Relaxed structures from a DFT study of Pt on Ru's site at the I2 stacking fault on (0001) in Ru (P63/mmc)

They can include metastable forms and reference structures, such as a clean host or a free molecule. Learned potentials proposed many of the starting structures, and made any amorphous part.

A guest at one site (PtRu143), relaxed in r2SCAN:
144
Lattice="8.1128 -4.6839 0 0 9.3679 0 -1.3521 -0.7807 25.6536" pbc="T T T"
Ru 6.763 -3.903 2.086
Ru 2.706 -1.56 2.085
Ru 5.41 -1.561 2.088
Ru 1.353 0.781 2.093
Ru 4.057 0.781 2.086
Ru 6.762 0.781 2.087
Ru 0.002 3.123 2.085
Ru 2.705 3.123 2.086
Ru 5.409 3.123 2.086
Ru 1.353 5.466 2.088
Ru 4.058 5.465 2.087
Ru 0.001 7.808 2.086
Ru 4.06 -2.34 4.22
Ru 6.764 -2.34 4.224
Ru 0.003 0.001 4.219
Ru 2.709 0.001 4.22
Ru 5.412 0.002 4.219
Ru 1.356 2.345 4.22
Ru 4.061 2.344 4.224
Ru 6.764 2.344 4.22
Ru 0.003 4.686 4.22
Ru 2.708 4.686 4.219
Ru 5.412 4.686 4.22
Ru 1.356 7.027 4.224
Ru 6.761 -3.906 6.355
Ru 2.706 -1.561 6.354
Ru 5.411 -1.563 6.362
Ru 1.352 0.781 6.353
Ru 4.057 0.778 6.356
Ru 6.761 0.781 6.359
Ru 0.001 3.124 6.354
Ru 2.703 3.124 6.356
Ru 5.406 3.121 6.361
Ru 1.352 5.467 6.362
Ru 4.057 5.465 6.359
Ru -0.002 7.808 6.355
Ru 4.058 -2.342 8.469
Ru 6.766 -2.344 8.474
Ru -0.007 -0.004 8.454
Ru 2.712 -0.003 8.456
Ru 5.412 0.001 8.469
Ru 4.054 2.341 8.473
Ru 6.762 2.342 8.469
Ru 1.354 2.35 8.456
Ru 0.001 4.685 8.469
Ru 2.707 4.686 8.469
Ru 5.409 4.685 8.469
Ru 1.353 7.032 8.474
Ru 6.713 -3.915 10.608
Ru 2.719 -1.596 10.61
Ru 5.398 -1.567 10.606
Pt 1.344 0.776 10.638
Ru 4.085 0.769 10.609
Ru 6.751 0.775 10.6
Ru 5.4 3.118 10.605
Ru -0.023 3.153 10.61
Ru 2.708 3.153 10.609
Ru 1.342 5.458 10.606
Ru 4.047 5.459 10.6
Ru -0.034 7.771 10.608
Ru 5.424 -3.118 12.841
Ru 4.064 -0.774 12.833
Ru 6.774 -0.78 12.841
Ru 5.413 1.565 12.841
Ru 1.362 3.906 12.833
Ru 4.062 3.905 12.841
Ru 6.773 3.91 12.834
Ru 0.012 6.256 12.841
Ru 2.712 6.256 12.841
Ru 1.361 -0.797 12.862
Ru -0.01 1.577 12.862
Ru 2.732 1.577 12.86
Ru 4.056 -2.343 14.973
Ru 6.757 -2.341 14.971
Ru -0.003 -0.001 14.972
Ru 2.704 -0.001 14.971
Ru 5.408 -0.001 14.974
Ru 1.351 2.342 14.971
Ru 4.057 2.343 14.971
Ru 6.759 2.341 14.974
Ru -0.001 4.684 14.973
Ru 2.703 4.684 14.974
Ru 5.407 4.683 14.974
Ru 1.351 7.022 14.971
Ru 5.409 -3.123 17.087
Ru 1.352 -0.78 17.086
Ru 4.056 -0.781 17.083
Ru 6.761 -0.78 17.086
Ru 0 1.561 17.086
Ru 2.704 1.561 17.086
Ru 5.409 1.56 17.087
Ru 1.352 3.903 17.083
Ru 4.056 3.904 17.087
Ru 6.76 3.903 17.083
Ru 0 6.246 17.087
Ru 2.705 6.246 17.086
Ru 4.053 -2.344 19.224
Ru 6.757 -2.344 19.221
Ru -0.004 -0.002 19.224
Ru 2.701 -0.002 19.224
Ru 5.404 -0.003 19.225
Ru 1.349 2.34 19.224
Ru 4.053 2.34 19.221
Ru 6.757 2.341 19.224
Ru -0.003 4.682 19.224
Ru 2.7 4.682 19.225
Ru 5.406 4.682 19.224
Ru 1.349 7.024 19.221
Ru 5.408 -3.124 21.357
Ru 1.351 -0.781 21.357
Ru 4.055 -0.781 21.354
Ru 6.759 -0.782 21.356
Ru -0.001 1.56 21.357
Ru 2.703 1.56 21.357
Ru 5.407 1.561 21.356
Ru 1.351 3.903 21.354
Ru 4.055 3.903 21.356
Ru 6.76 3.903 21.355
Ru -0.001 6.245 21.357
Ru 2.703 6.245 21.356
Ru 4.054 -2.343 23.485
Ru 6.758 -2.343 23.483
Ru -0.003 -0.002 23.487
Ru 2.703 -0.001 23.484
Ru 5.406 -0.002 23.485
Ru 1.35 2.341 23.484
Ru 4.054 2.341 23.483
Ru 6.758 2.341 23.485
Ru -0.002 4.683 23.485
Ru 2.702 4.683 23.485
Ru 5.406 4.683 23.485
Ru 1.35 7.024 23.483
Ru 2.706 -3.121 25.613
Ru 5.411 -3.121 25.614
Ru -1.35 -0.779 25.609
Ru 1.354 -0.779 25.61
Ru 4.059 -0.779 25.612
Ru 0.002 1.563 25.61
Ru 2.706 1.562 25.614
Ru 5.411 1.562 25.613
Ru -1.35 3.904 25.613
Ru 1.355 3.905 25.612
Ru 4.059 3.905 25.613
Ru 0.002 6.247 25.614

A guest at one site (PtRu143), relaxed in r2SCAN:
144
Lattice="8.1128 -4.6839 0 0 9.3679 0 -1.3521 -0.7807 25.6536" pbc="T T T"
Ru 6.761 -3.902 2.086
Ru 2.705 -1.56 2.089
Ru 5.41 -1.561 2.087
Ru 1.354 0.782 2.086
Ru 4.058 0.782 2.086
Ru 6.762 0.782 2.085
Ru 0.002 3.123 2.089
Ru 2.706 3.123 2.086
Ru 5.41 3.124 2.089
Ru 1.353 5.466 2.087
Ru 4.058 5.465 2.085
Ru 0.001 7.807 2.086
Ru 4.059 -2.339 4.222
Ru 6.762 -2.338 4.219
Ru 0.004 0.002 4.22
Ru 2.711 0.004 4.219
Ru 5.412 0.002 4.22
Ru 1.359 2.346 4.219
Ru 4.061 2.345 4.222
Ru 6.764 2.34 4.22
Ru 0.003 4.684 4.222
Ru 2.708 4.686 4.22
Ru 5.409 4.688 4.22
Ru 1.356 7.025 4.219
Ru 6.75 -3.897 6.329
Ru 1.365 0.788 6.33
Ru 0 7.794 6.329
Ru 2.704 -1.561 6.357
Ru 5.408 -1.558 6.358
Ru 4.06 0.78 6.358
Ru 6.759 0.779 6.359
Ru 0 3.123 6.357
Ru 2.705 3.126 6.358
Ru 5.409 3.123 6.357
Ru 1.355 5.463 6.358
Ru 4.054 5.464 6.359
Ru 4.058 -2.341 8.474
Ru 6.753 -2.329 8.474
Pt 0.001 0.001 8.488
Ru 2.721 0.004 8.474
Ru 5.411 0.001 8.474
Ru 4.058 2.343 8.474
Ru 6.758 2.329 8.474
Ru 1.364 2.355 8.474
Ru 0.002 4.685 8.474
Ru 2.706 4.685 8.474
Ru 5.396 4.688 8.474
Ru 1.359 7.013 8.474
Ru 6.718 -3.888 10.646
Ru 2.698 -1.57 10.604
Ru 5.4 -1.572 10.612
Ru 1.38 0.797 10.648
Ru 4.043 0.78 10.612
Ru 6.756 0.778 10.613
Ru -0.011 3.121 10.604
Ru 2.697 3.112 10.612
Ru 5.392 3.113 10.604
Ru 1.339 5.463 10.612
Ru 4.052 5.462 10.613
Ru -0.008 7.762 10.646
Ru 5.423 -3.124 12.83
Ru 1.36 -0.773 12.839
Ru 4.07 -0.776 12.841
Ru 6.768 -0.77 12.84
Ru 0.01 1.564 12.839
Ru 2.703 1.561 12.829
Ru 5.416 1.563 12.84
Ru 1.363 3.913 12.841
Ru 4.061 3.909 12.84
Ru 6.772 3.91 12.841
Ru 2.717 6.246 12.84
Ru 0.006 6.258 12.83
Ru 4.051 -2.341 14.977
Ru 6.757 -2.342 14.974
Ru -0.001 -0.001 14.975
Ru 2.704 -0.001 14.973
Ru 5.407 -0.001 14.97
Ru 1.351 2.342 14.973
Ru 4.058 2.343 14.978
Ru 6.759 2.34 14.974
Ru -0.001 4.679 14.977
Ru 2.703 4.683 14.97
Ru 5.406 4.684 14.974
Ru 1.35 7.023 14.974
Ru 5.408 -3.122 17.083
Ru 1.352 -0.781 17.084
Ru 4.056 -0.781 17.087
Ru 6.76 -0.78 17.086
Ru 0 1.561 17.084
Ru 2.705 1.562 17.083
Ru 5.408 1.561 17.085
Ru 1.352 3.903 17.087
Ru 4.056 3.903 17.085
Ru 6.76 3.903 17.085
Ru 0 6.244 17.083
Ru 2.704 6.245 17.086
Ru 4.053 -2.345 19.223
Ru 6.757 -2.344 19.224
Ru -0.004 -0.002 19.221
Ru 2.7 -0.002 19.222
Ru 5.405 -0.002 19.219
Ru 1.348 2.339 19.222
Ru 4.053 2.34 19.223
Ru 6.757 2.341 19.222
Ru -0.004 4.682 19.223
Ru 2.701 4.682 19.219
Ru 5.405 4.681 19.222
Ru 1.349 7.024 19.224
Ru 5.407 -3.124 21.354
Ru 1.351 -0.781 21.355
Ru 4.055 -0.781 21.356
Ru 6.759 -0.781 21.356
Ru -0.001 1.56 21.355
Ru 2.702 1.56 21.354
Ru 5.407 1.56 21.356
Ru 1.351 3.903 21.356
Ru 4.055 3.903 21.356
Ru 6.76 3.903 21.36
Ru -0.002 6.245 21.354
Ru 2.703 6.244 21.356
Ru 4.054 -2.343 23.484
Ru 6.758 -2.343 23.485
Ru -0.001 -0.001 23.481
Ru 2.702 -0.001 23.484
Ru 5.406 -0.001 23.483
Ru 1.35 2.341 23.484
Ru 4.054 2.34 23.485
Ru 6.758 2.34 23.482
Ru -0.002 4.683 23.484
Ru 2.702 4.683 23.483
Ru 5.406 4.683 23.482
Ru 1.35 7.024 23.485
Ru 2.706 -3.121 25.612
Ru 5.411 -3.122 25.608
Ru -1.35 -0.779 25.612
Ru 1.354 -0.778 25.609
Ru 4.059 -0.78 25.612
Ru 0.003 1.562 25.609
Ru 2.707 1.563 25.611
Ru 5.412 1.563 25.609
Ru -1.35 3.904 25.612
Ru 1.354 3.905 25.612
Ru 4.059 3.905 25.609
Ru 0.002 6.247 25.608

A guest at one site (PtRu143), relaxed in r2SCAN:
144
Lattice="8.1128 -4.6839 0 0 9.3679 0 -1.3521 -0.7807 25.6536" pbc="T T T"
Ru 6.76 -3.904 2.086
Ru 2.708 -1.562 2.086
Ru 5.411 -1.561 2.087
Ru 1.354 0.781 2.083
Ru 4.061 0.78 2.086
Ru 6.762 0.781 2.085
Ru 0.001 3.126 2.086
Ru 2.706 3.126 2.086
Ru 5.408 3.123 2.087
Ru 1.354 5.467 2.087
Ru 4.058 5.465 2.085
Ru -0.001 7.806 2.086
Ru 4.062 -2.342 4.218
Ru 6.763 -2.339 4.221
Ru -0.009 -0.005 4.194
Ru 2.72 -0.005 4.194
Ru 5.415 0.001 4.218
Ru 4.061 2.345 4.221
Ru 6.762 2.342 4.218
Ru 1.356 2.358 4.194
Ru 0.003 4.689 4.218
Ru 2.709 4.689 4.218
Ru 5.409 4.685 4.218
Ru 1.356 7.027 4.221
Ru 6.741 -3.906 6.362
Ru 2.717 -1.578 6.362
Ru 5.408 -1.561 6.362
Pt 1.352 0.781 6.352
Ru 4.076 0.778 6.362
Ru 6.761 0.78 6.362
Ru -0.008 3.142 6.362
Ru 2.711 3.141 6.362
Ru 5.409 3.123 6.362
Ru 1.352 5.464 6.362
Ru 4.056 5.465 6.362
Ru -0.013 7.791 6.362
Ru 4.061 -2.344 8.479
Ru 6.76 -2.34 8.475
Ru -0.008 -0.005 8.501
Ru 2.713 -0.004 8.501
Ru 5.414 -0.001 8.479
Ru 4.059 2.344 8.475
Ru 6.759 2.34 8.479
Ru 1.353 2.352 8.501
Ru 0 4.689 8.479
Ru 2.706 4.689 8.479
Ru 5.406 4.684 8.479
Ru 1.354 7.025 8.475
Ru 6.751 -3.911 10.608
Ru 2.697 -1.566 10.609
Ru 5.4 -1.567 10.609
Ru 1.342 0.775 10.617
Ru 4.048 0.773 10.607
Ru 6.75 0.775 10.612
Ru -0.007 3.119 10.609
Ru 2.693 3.119 10.607
Ru 5.398 3.117 10.61
Ru 1.343 5.461 10.609
Ru 4.046 5.458 10.612
Ru -0.012 7.802 10.608
Ru 5.418 -3.116 12.843
Ru 1.362 -0.779 12.841
Ru 4.065 -0.775 12.84
Ru 6.77 -0.775 12.842
Ru 0.006 1.57 12.841
Ru 2.718 1.569 12.841
Ru 5.419 1.569 12.843
Ru 1.361 3.908 12.84
Ru 4.068 3.908 12.843
Ru 6.769 3.908 12.84
Ru 0.01 6.25 12.843
Ru 2.713 6.25 12.842
Ru 4.055 -2.343 14.973
Ru 6.759 -2.343 14.972
Ru -0.001 -0.001 14.972
Ru 2.703 -0.001 14.971
Ru 5.407 -0.001 14.973
Ru 1.351 2.341 14.971
Ru 4.055 2.341 14.972
Ru 6.759 2.341 14.973
Ru -0.001 4.683 14.973
Ru 2.702 4.683 14.973
Ru 5.407 4.683 14.973
Ru 1.351 7.025 14.972
Ru 5.409 -3.123 17.084
Ru 1.352 -0.78 17.083
Ru 4.056 -0.781 17.083
Ru 6.761 -0.781 17.083
Ru 0 1.56 17.083
Ru 2.704 1.561 17.083
Ru 5.408 1.561 17.083
Ru 1.352 3.903 17.083
Ru 4.056 3.903 17.083
Ru 6.762 3.904 17.083
Ru 0 6.246 17.084
Ru 2.704 6.245 17.083
Ru 4.053 -2.344 19.222
Ru 6.758 -2.344 19.221
Ru -0.004 -0.002 19.224
Ru 2.701 -0.002 19.221
Ru 5.405 -0.002 19.222
Ru 1.349 2.34 19.221
Ru 4.053 2.34 19.221
Ru 6.757 2.34 19.222
Ru -0.003 4.682 19.222
Ru 2.701 4.682 19.222
Ru 5.405 4.681 19.222
Ru 1.349 7.024 19.221
Ru 5.407 -3.123 21.355
Ru 1.351 -0.781 21.353
Ru 4.055 -0.781 21.354
Ru 6.759 -0.781 21.354
Ru -0.001 1.561 21.353
Ru 2.703 1.561 21.355
Ru 5.407 1.561 21.355
Ru 1.351 3.903 21.354
Ru 4.055 3.902 21.355
Ru 6.76 3.903 21.354
Ru -0.001 6.245 21.355
Ru 2.703 6.244 21.354
Ru 4.055 -2.343 23.482
Ru 6.759 -2.343 23.481
Ru -0.002 -0.001 23.484
Ru 2.702 -0.002 23.481
Ru 5.406 -0.001 23.482
Ru 1.349 2.341 23.481
Ru 4.054 2.341 23.482
Ru 6.758 2.341 23.481
Ru -0.002 4.683 23.482
Ru 2.702 4.683 23.482
Ru 5.406 4.682 23.481
Ru 1.35 7.025 23.481
Ru 2.707 -3.121 25.611
Ru 5.411 -3.121 25.611
Ru -1.35 -0.78 25.609
Ru 1.355 -0.78 25.61
Ru 4.059 -0.779 25.61
Ru 0.002 1.564 25.61
Ru 2.707 1.563 25.611
Ru 5.411 1.563 25.611
Ru -1.35 3.905 25.611
Ru 1.355 3.905 25.61
Ru 4.059 3.905 25.611
Ru 0.003 6.247 25.611

A guest at one site (PtRu143), relaxed in r2SCAN:
144
Lattice="8.1128 -4.6839 0 0 9.3679 0 -1.3521 -0.7807 25.6536" pbc="T T T"
Ru 6.744 -3.905 2.089
Ru 2.717 -1.575 2.089
Ru 5.41 -1.56 2.089
Pt 1.354 0.782 2.092
Ru 4.076 0.779 2.089
Ru 6.762 0.781 2.089
Ru -0.005 3.141 2.089
Ru 2.712 3.141 2.089
Ru 5.411 3.124 2.089
Ru 1.354 5.465 2.089
Ru 4.058 5.465 2.089
Ru -0.01 7.793 2.089
Ru 4.062 -2.342 4.227
Ru 6.764 -2.339 4.224
Ru 5.415 0.002 4.227
Ru 4.061 2.345 4.224
Ru 6.763 2.342 4.227
Ru 0.003 4.689 4.227
Ru 2.709 4.689 4.227
Ru 5.41 4.686 4.227
Ru 1.356 7.028 4.224
Ru -0.009 -0.005 4.253
Ru 2.72 -0.005 4.254
Ru 1.356 2.358 4.254
Ru 6.758 -3.904 6.366
Ru 2.707 -1.563 6.366
Ru 5.411 -1.562 6.363
Ru 1.353 0.781 6.368
Ru 4.06 0.78 6.366
Ru 6.761 0.781 6.365
Ru 0 3.126 6.366
Ru 2.706 3.126 6.366
Ru 5.407 3.122 6.363
Ru 1.353 5.467 6.363
Ru 4.057 5.465 6.365
Ru -0.002 7.805 6.366
Ru 4.058 -2.341 8.477
Ru 6.762 -2.341 8.476
Ru 0.001 0.001 8.478
Ru 2.707 0.001 8.478
Ru 5.41 0.001 8.477
Ru 1.354 2.344 8.478
Ru 4.059 2.343 8.476
Ru 6.763 2.343 8.477
Ru 0.002 4.685 8.477
Ru 2.706 4.685 8.477
Ru 5.411 4.685 8.477
Ru 1.354 7.027 8.476
Ru 6.752 -3.91 10.611
Ru 2.696 -1.566 10.612
Ru 5.4 -1.567 10.609
Ru 1.343 0.775 10.609
Ru 4.048 0.774 10.611
Ru 6.751 0.775 10.609
Ru -0.008 3.118 10.612
Ru 2.694 3.118 10.611
Ru 5.399 3.117 10.61
Ru 1.343 5.46 10.609
Ru 4.046 5.459 10.609
Ru -0.01 7.803 10.611
Ru 5.419 -3.118 12.838
Ru 1.362 -0.776 12.838
Ru 4.065 -0.775 12.837
Ru 6.771 -0.776 12.837
Ru 0.009 1.567 12.838
Ru 2.714 1.567 12.839
Ru 5.418 1.567 12.837
Ru 1.361 3.908 12.837
Ru 4.066 3.909 12.837
Ru 6.77 3.909 12.836
Ru 0.009 6.252 12.838
Ru 2.714 6.251 12.837
Ru 4.055 -2.343 14.97
Ru 6.759 -2.343 14.97
Ru -0.002 -0.001 14.972
Ru 2.703 -0.001 14.97
Ru 5.407 -0.001 14.97
Ru 1.351 2.341 14.97
Ru 4.054 2.341 14.97
Ru 6.759 2.341 14.97
Ru -0.002 4.683 14.97
Ru 2.702 4.683 14.97
Ru 5.407 4.683 14.97
Ru 1.351 7.025 14.97
Ru 5.408 -3.123 17.082
Ru 1.352 -0.781 17.079
Ru 4.056 -0.781 17.081
Ru 6.76 -0.781 17.082
Ru 0 1.561 17.079
Ru 2.704 1.561 17.082
Ru 5.408 1.561 17.082
Ru 1.352 3.903 17.081
Ru 4.056 3.903 17.082
Ru 6.76 3.903 17.08
Ru 0 6.245 17.082
Ru 2.704 6.245 17.082
Ru 4.053 -2.344 19.219
Ru 6.758 -2.345 19.217
Ru -0.004 -0.002 19.222
Ru 2.7 -0.003 19.217
Ru 5.405 -0.002 19.22
Ru 1.347 2.34 19.217
Ru 4.052 2.339 19.219
Ru 6.756 2.34 19.217
Ru -0.004 4.682 19.219
Ru 2.7 4.682 19.22
Ru 5.405 4.681 19.217
Ru 1.348 7.024 19.217
Ru 5.407 -3.124 21.354
Ru 1.351 -0.782 21.352
Ru 4.055 -0.781 21.352
Ru 6.759 -0.782 21.352
Ru -0.002 1.561 21.352
Ru 2.703 1.56 21.354
Ru 5.407 1.56 21.352
Ru 1.351 3.902 21.352
Ru 4.055 3.902 21.352
Ru 6.759 3.902 21.352
Ru -0.002 6.245 21.354
Ru 2.702 6.244 21.352
Ru 4.055 -2.344 23.483
Ru 6.758 -2.34 23.48
Ru -0.002 -0.001 23.479
Ru 2.705 -0.002 23.48
Ru 5.406 -0.001 23.482
Ru 1.35 2.344 23.48
Ru 4.052 2.34 23.483
Ru 6.756 2.339 23.48
Ru -0.002 4.684 23.483
Ru 2.702 4.682 23.482
Ru 5.403 4.681 23.48
Ru 1.352 7.022 23.48
Ru 5.411 -3.121 25.611
Ru 1.366 -0.786 25.583
Ru 4.061 -0.78 25.609
Ru 6.762 -0.777 25.609
Ru 0.002 1.576 25.583
Ru 2.707 1.563 25.611
Ru 5.409 1.56 25.609
Ru 1.355 3.907 25.609
Ru 4.056 3.904 25.609
Ru 6.751 3.898 25.583
Ru 0.002 6.246 25.611
Ru 2.708 6.244 25.609

A guest at one site (PtRu143), relaxed in r2SCAN:
144
Lattice="8.1128 -4.6839 0 0 9.3679 0 -1.3521 -0.7807 25.6536" pbc="T T T"
Ru 6.751 -3.896 2.118
Ru 2.706 -1.561 2.09
Ru 5.408 -1.558 2.093
Ru 1.365 0.788 2.118
Ru 4.061 0.782 2.093
Ru 6.761 0.779 2.093
Ru 0.001 3.124 2.09
Ru 2.708 3.126 2.093
Ru 5.409 3.123 2.09
Ru 1.355 5.463 2.093
Ru 4.055 5.466 2.093
Ru 0.001 7.795 2.118
Ru 4.059 -2.339 4.224
Ru 6.762 -2.338 4.227
Ru 0.004 0.002 4.229
Ru 2.711 0.004 4.226
Ru 5.412 0.002 4.225
Ru 1.358 2.346 4.226
Ru 4.062 2.345 4.225
Ru 6.764 2.341 4.226
Ru 0.004 4.684 4.224
Ru 2.708 4.686 4.225
Ru 5.409 4.687 4.226
Ru 1.356 7.025 4.227
Ru 6.76 -3.903 6.365
Ru 2.705 -1.561 6.363
Ru 5.409 -1.561 6.365
Ru 1.353 0.781 6.366
Ru 4.057 0.781 6.365
Ru 6.761 0.781 6.365
Ru 0 3.123 6.363
Ru 2.704 3.123 6.365
Ru 5.409 3.123 6.364
Ru 1.353 5.465 6.365
Ru 4.057 5.465 6.365
Ru 0 7.806 6.365
Ru 4.057 -2.341 8.476
Ru 6.762 -2.342 8.478
Ru 0.002 0.001 8.475
Ru 2.706 0.002 8.478
Ru 5.41 0.001 8.476
Ru 1.354 2.342 8.478
Ru 4.058 2.343 8.477
Ru 6.763 2.343 8.478
Ru 0.002 4.684 8.476
Ru 2.706 4.685 8.476
Ru 5.41 4.685 8.478
Ru 1.353 7.027 8.478
Ru 6.751 -3.908 10.609
Ru 2.695 -1.567 10.607
Ru 5.399 -1.566 10.608
Ru 1.344 0.776 10.61
Ru 4.047 0.775 10.608
Ru 6.751 0.775 10.608
Ru -0.009 3.117 10.607
Ru 2.695 3.117 10.608
Ru 5.398 3.117 10.607
Ru 1.343 5.459 10.608
Ru 4.047 5.459 10.608
Ru -0.009 7.801 10.609
Ru 5.417 -3.119 12.837
Ru 1.361 -0.774 12.837
Ru 4.066 -0.775 12.837
Ru 6.769 -0.774 12.837
Ru 0.01 1.566 12.837
Ru 2.712 1.566 12.836
Ru 5.419 1.566 12.838
Ru 1.362 3.909 12.837
Ru 4.066 3.909 12.838
Ru 6.771 3.909 12.841
Ru 2.714 6.25 12.837
Ru 0.008 6.251 12.837
Ru 4.055 -2.343 14.969
Ru 6.759 -2.343 14.969
Ru -0.001 -0.001 14.968
Ru 2.703 -0.001 14.969
Ru 5.407 -0.001 14.969
Ru 1.351 2.341 14.969
Ru 4.055 2.341 14.97
Ru 6.759 2.341 14.968
Ru -0.001 4.683 14.969
Ru 2.702 4.683 14.969
Ru 5.407 4.683 14.968
Ru 1.351 7.025 14.969
Ru 5.408 -3.123 17.078
Ru 1.352 -0.78 17.078
Ru 4.056 -0.781 17.08
Ru 6.76 -0.781 17.08
Ru 0 1.561 17.078
Ru 2.704 1.561 17.08
Ru 5.409 1.561 17.079
Ru 1.352 3.903 17.08
Ru 4.056 3.904 17.079
Ru 6.76 3.903 17.082
Ru -0.001 6.245 17.078
Ru 2.704 6.245 17.08
Ru 4.053 -2.344 19.219
Ru 6.757 -2.345 19.22
Ru -0.003 -0.002 19.218
Ru 2.7 -0.002 19.218
Ru 5.405 -0.002 19.218
Ru 1.349 2.34 19.218
Ru 4.053 2.34 19.22
Ru 6.757 2.339 19.218
Ru -0.004 4.682 19.219
Ru 2.701 4.682 19.218
Ru 5.404 4.682 19.218
Ru 1.348 7.024 19.22
Ru 6.759 3.902 21.349
Ru 5.405 -3.122 21.351
Ru 1.353 -0.78 21.351
Ru 4.055 -0.781 21.352
Ru 6.759 -0.783 21.354
Ru 0.001 1.562 21.351
Ru 2.704 1.561 21.354
Ru 5.407 1.558 21.352
Ru 1.351 3.902 21.352
Ru 4.052 3.904 21.352
Ru -0.001 6.242 21.351
Ru 2.701 6.245 21.354
Ru 4.052 -2.341 23.48
Ru 6.758 -2.343 23.483
Ru 0.01 0.006 23.455
Ru 2.705 -0.001 23.48
Ru 5.405 -0.004 23.48
Ru 1.352 2.343 23.48
Ru 4.053 2.34 23.483
Ru 6.758 2.328 23.455
Ru -0.001 4.679 23.48
Ru 2.699 4.683 23.48
Ru 5.395 4.689 23.455
Ru 1.35 7.024 23.483
Ru 2.707 -3.121 25.613
Ru 5.399 -3.106 25.613
Pt -1.35 -0.78 25.613
Ru 1.374 -0.776 25.613
Ru 4.059 -0.779 25.613
Ru 5.404 1.545 25.613
Ru 0.015 1.578 25.613
Ru 2.706 1.562 25.613
Ru -1.35 3.905 25.613
Ru 1.355 3.905 25.613
Ru 4.04 3.908 25.613
Ru 0.01 6.228 25.613
